Relaxed structures: Pm-3m LuMg(100) on Fm-3m Au(100)

5 cells of LuMg(100) on 8 of Au(100), with [02-1] along [001]; the film is strained by −0.9% and −0.9% in the plane and +1.0% along its normal. The learned potential PET-MAD placed the film on the substrate, for up to three pairs of terminations. DFT then relaxed up to 6 Å on each side of the interface, with the rest of the substrate held and the rest of the film rigid, and the same atoms of each slab alone.

The interface (48 Au, 20 Lu and 20 Mg atoms), relaxed in r2SCAN+rVV10:
88
Lattice="5.8147 5.8147 0 -5.8147 5.8147 0 0 0 38.4" pbc="T T F"
Au -1.451 4.355 6.564
Au 1.456 4.355 6.564
Au -4.358 7.262 6.564
Au -1.451 7.262 6.564
Au 1.456 7.262 6.564
Au 4.364 7.262 6.564
Au -1.451 10.17 6.564
Au 1.456 10.17 6.564
Au 0.001 2.9 8.601
Au -2.906 5.807 8.601
Au 0.001 5.807 8.601
Au 2.908 5.807 8.601
Au -2.906 8.715 8.601
Au 0.001 8.715 8.601
Au 2.908 8.715 8.601
Au 0.001 11.622 8.601
Au -1.447 1.457 10.669
Au -4.354 4.364 10.669
Au -1.447 4.364 10.669
Au 1.46 4.364 10.669
Au -4.354 7.271 10.669
Au -1.447 7.271 10.669
Au 1.46 7.271 10.669
Au -1.447 10.179 10.669
Au 2.943 8.681 12.633
Au 0.026 2.922 12.706
Au 2.921 2.981 12.668
Au -2.927 5.828 12.719
Au 0.048 5.794 12.697
Au 2.923 5.806 12.744
Au -0.004 8.743 12.702
Au -0.004 0.014 12.848
Au -1.428 7.266 14.627
Au 1.606 9.975 14.577
Au 1.546 1.854 14.737
Au -1.615 1.627 14.781
Au -1.179 4.35 14.791
Au 3.964 4.367 14.903
Au 1.483 6.934 14.866
Au 1.366 4.332 15.938
Au 0.083 0.112 16.202
Au -2.918 5.732 16.38
Au 0.07 8.687 16.432
Au -0.076 2.559 17.642
Au 1.234 6.413 17.787
Au -3.357 3.565 17.997
Au 4.533 4.632 18.129
Au -2.109 7.651 18.054
Mg -1.045 5.024 18.357
Mg 2.059 3.898 18.543
Mg -4.54 6.119 18.637
Mg 3.66 7.095 18.637
Mg 0.211 8.476 19.12
Lu 0.028 2.64 20.697
Lu -3.278 3.84 20.817
Lu 1.278 6.078 20.772
Lu -2.28 7.33 20.817
Lu 4.697 4.96 20.896
Mg 2.354 3.791 22.65
Mg -1.034 4.983 22.647
Mg -4.573 6.149 22.636
Mg 3.574 7.303 22.635
Mg 0.134 8.434 22.586
Lu 0.088 2.643 24.466
Lu -3.4 3.805 24.466
Lu 4.74 4.968 24.466
Lu 1.251 6.131 24.466
Lu -2.237 7.294 24.466
Mg 2.414 3.805 26.34
Mg -1.075 4.968 26.34
Mg -4.563 6.131 26.34
Mg 3.577 7.294 26.34
Mg 0.088 8.457 26.34
Lu 0.087 2.643 28.181
Lu -3.402 3.806 28.181
Lu 4.739 4.969 28.181
Lu 1.25 6.132 28.181
Lu -2.239 7.295 28.181
Mg 2.417 3.807 30.023
Mg -1.072 4.97 30.023
Mg -4.561 6.133 30.023
Mg 3.58 7.295 30.023
Mg 0.091 8.458 30.023
Lu 0.093 2.642 31.868
Lu -3.395 3.805 31.868
Lu 4.745 4.968 31.868
Lu 1.256 6.131 31.868
Lu -2.232 7.294 31.868

The strained slab of Pm-3m LuMg(100) alone (20 Lu and 20 Mg atoms), relaxed in r2SCAN+rVV10:
40
Lattice="5.8147 5.8147 0 -5.8147 5.8147 0 0 0 26.88" pbc="T T F"
Mg 2.467 3.808 6.856
Mg -1.022 4.97 6.856
Mg -4.511 6.133 6.856
Mg 3.629 7.296 6.856
Mg 0.141 8.46 6.857
Lu 0.141 2.645 8.868
Lu -3.348 3.808 8.868
Lu 4.792 4.971 8.868
Lu 1.304 6.134 8.868
Lu -2.185 7.296 8.868
Mg 2.467 3.808 10.726
Mg -1.022 4.971 10.726
Mg -4.511 6.134 10.726
Mg 3.63 7.297 10.726
Mg 0.141 8.46 10.726
Lu 0.141 2.645 12.545
Lu -3.348 3.808 12.545
Lu 4.793 4.971 12.545
Lu 1.304 6.134 12.545
Lu -2.185 7.297 12.545
Mg 2.467 3.808 14.419
Mg -1.022 4.971 14.419
Mg -4.511 6.134 14.419
Mg 3.63 7.297 14.419
Mg 0.141 8.46 14.419
Lu 0.139 2.646 16.26
Lu -3.35 3.809 16.26
Lu 4.791 4.972 16.26
Lu 1.302 6.135 16.26
Lu -2.187 7.298 16.26
Mg 2.47 3.809 18.102
Mg -1.019 4.972 18.102
Mg -4.508 6.135 18.102
Mg 3.632 7.298 18.102
Mg 0.144 8.461 18.102
Lu 0.146 2.645 19.947
Lu -3.343 3.808 19.947
Lu 4.798 4.971 19.947
Lu 1.309 6.133 19.947
Lu -2.18 7.296 19.947
